Relaxed structures: Fe(110) on ZrO2(110) (polar orthorhombic hafnia structure)

The metal film is strained to fit the substrate, and the learned potential PET-MAD placed it. DFT then relaxed the substrate's upper half and the film's two nearest planes, with the rest of the film rigid.

The substrate's slab alone (24 O and 12 Zr atoms), relaxed in r2SCAN+rVV10:
36
Lattice="0 5.0843 0 -7.3076 0 0 0 0 27.7134" pbc="T T F"
O -2.486 1.207 5.5
O -6.895 3.432 5.522
O -2.376 3.839 5.686
Zr -4.077 0.017 5.941
O -5.995 0.846 6.035
Zr -0.707 5.009 5.969
O -4.48 3.279 6.818
Zr -2.503 2.534 7.251
Zr -6.332 2.565 7.267
O -0.806 1.271 7.598
O -3.681 0.742 7.717
O -0.748 3.832 7.718
O -5.965 1.263 9.092
O -3.103 3.255 9.13
O -5.863 3.813 9.201
Zr -0.378 0.022 9.422
Zr -4.197 5.067 9.591
O -2.206 0.711 10.001
O -0.691 3.253 10.467
Zr -6.017 2.525 10.867
Zr -2.528 2.566 11.035
O -7.113 0.713 11.326
O -4.351 1.271 11.256
O -4.25 3.806 11.364
O -2.158 1.292 12.739
O -6.529 3.287 12.742
O -2.101 3.815 12.859
Zr -3.882 0.025 13.191
Zr -0.403 5.077 13.206
O -5.734 0.739 13.638
O -4.218 3.392 14.424
Zr -2.199 2.47 14.488
Zr -6.135 2.56 14.518
O -0.53 1.299 14.771
O -3.321 0.894 14.935
O -0.42 3.751 14.958

The strained film alone (24 Fe atoms), relaxed in r2SCAN+rVV10:
24
Lattice="0 5.0843 0 -7.3076 0 0 0 0 27.7134" pbc="T T F"
Fe -1.872 0.674 17.174
Fe -6.744 1.521 17.174
Fe -4.308 2.368 17.174
Fe -1.872 3.216 17.174
Fe -6.744 4.063 17.174
Fe -4.308 4.91 17.174
Fe -5.516 0.686 19.074
Fe -3.08 1.533 19.074
Fe -0.644 2.381 19.073
Fe -5.516 3.228 19.074
Fe -3.08 4.076 19.074
Fe -0.644 4.923 19.073
Fe -1.871 0.676 21.044
Fe -6.743 1.524 21.044
Fe -4.307 2.371 21.044
Fe -1.871 3.219 21.044
Fe -6.743 4.066 21.044
Fe -4.307 4.913 21.044
Fe -5.525 0.676 23.062
Fe -3.089 1.524 23.062
Fe -0.653 2.371 23.062
Fe -5.525 3.219 23.062
Fe -3.089 4.066 23.062
Fe -0.653 4.913 23.062
